Relaxed structures: Ni(111) on BaO-ended BaZrO3(001) (cubic perovskite structure)

The metal film is strained to fit the substrate, and the learned potential PET-MAD placed it. DFT then relaxed the substrate's upper half and the film's two nearest planes, with the rest of the film rigid.

The substrate's slab alone (6 Ba, 18 O and 6 Zr atoms), relaxed in r2SCAN+rVV10:
30
Lattice="4.1933 0 0 0 12.5798 0 0 0 25.5962" pbc="T T F"
O 2.096 0 5.5
O 0 2.097 5.503
Zr 2.097 2.097 5.516
O 2.096 4.193 5.5
O 0 6.29 5.503
Zr 2.097 6.29 5.516
O 2.096 8.386 5.5
O 0 10.483 5.503
Zr 2.097 10.483 5.516
Ba 0 0 7.491
O 2.097 2.097 7.491
Ba 0 4.193 7.491
O 2.097 6.29 7.491
Ba 0 8.387 7.491
O 2.097 10.483 7.491
O 0.001 2.099 9.644
O 0.002 6.277 9.642
O 2.1 8.388 9.6
O 0.002 10.499 9.642
O 2.099 0 9.663
Zr 2.098 2.097 9.672
O 2.099 4.196 9.665
Zr 2.099 6.296 9.667
Zr 2.099 10.48 9.667
Ba 0.003 0 11.547
Ba 0.003 4.196 11.546
Ba 0.006 8.389 11.547
O 2.096 2.097 11.692
O 2.097 6.351 11.687
O 2.097 10.43 11.687

The substrate's slab alone (6 Ba, 18 O and 6 Zr atoms), relaxed in r2SCAN+rVV10:
30
Lattice="4.1933 0 0 0 12.5798 0 0 0 25.5962" pbc="T T F"
O 2.096 0 5.5
O 0 2.097 5.503
Zr 2.097 2.097 5.516
O 2.096 4.193 5.5
O 0 6.29 5.503
Zr 2.097 6.29 5.516
O 2.096 8.386 5.5
O 0 10.483 5.503
Zr 2.097 10.483 5.516
Ba 0 0 7.491
O 2.097 2.097 7.491
Ba 0 4.193 7.491
O 2.097 6.29 7.491
Ba 0 8.387 7.491
O 2.097 10.483 7.491
O 2.097 0 9.643
O 0 2.095 9.643
O 2.097 4.193 9.643
O 0 6.289 9.643
O 2.097 8.386 9.643
O 0 10.482 9.643
Zr 2.095 2.1 9.671
Zr 2.095 6.294 9.671
Zr 2.095 10.487 9.671
Ba 4.186 0.018 11.556
Ba 4.186 4.211 11.556
Ba 4.186 8.405 11.556
O 2.103 2.081 11.696
O 2.103 6.274 11.696
O 2.103 10.467 11.696

The strained film alone (40 Ni atoms), relaxed in r2SCAN+rVV10:
40
Lattice="4.1933 0 0 0 12.5798 0 0 0 25.5962" pbc="T T F"
Ni 3.437 1.018 13.858
Ni 1.34 2.276 13.858
Ni 3.437 3.534 13.858
Ni 1.34 4.792 13.858
Ni 3.437 6.05 13.858
Ni 1.34 7.308 13.858
Ni 3.437 8.566 13.858
Ni 1.34 9.824 13.858
Ni 3.437 11.082 13.858
Ni 1.34 12.34 13.858
Ni 0.666 1.018 15.83
Ni 2.763 2.276 15.83
Ni 0.666 3.534 15.83
Ni 2.763 4.792 15.83
Ni 0.666 6.05 15.83
Ni 2.763 7.308 15.83
Ni 0.666 8.566 15.83
Ni 2.763 9.824 15.83
Ni 0.666 11.082 15.83
Ni 2.763 12.34 15.83
Ni 2.085 1.017 17.811
Ni 4.182 2.275 17.811
Ni 2.085 3.533 17.811
Ni 4.182 4.791 17.811
Ni 2.085 6.049 17.811
Ni 4.182 7.307 17.811
Ni 2.085 8.565 17.811
Ni 4.182 9.823 17.811
Ni 2.085 11.081 17.811
Ni 4.182 12.339 17.811
Ni 3.483 1.017 19.812
Ni 1.386 2.275 19.812
Ni 3.483 3.533 19.812
Ni 1.386 4.791 19.812
Ni 3.483 6.049 19.812
Ni 1.386 7.307 19.812
Ni 3.483 8.565 19.812
Ni 1.386 9.823 19.812
Ni 3.483 11.081 19.812
Ni 1.386 12.339 19.812
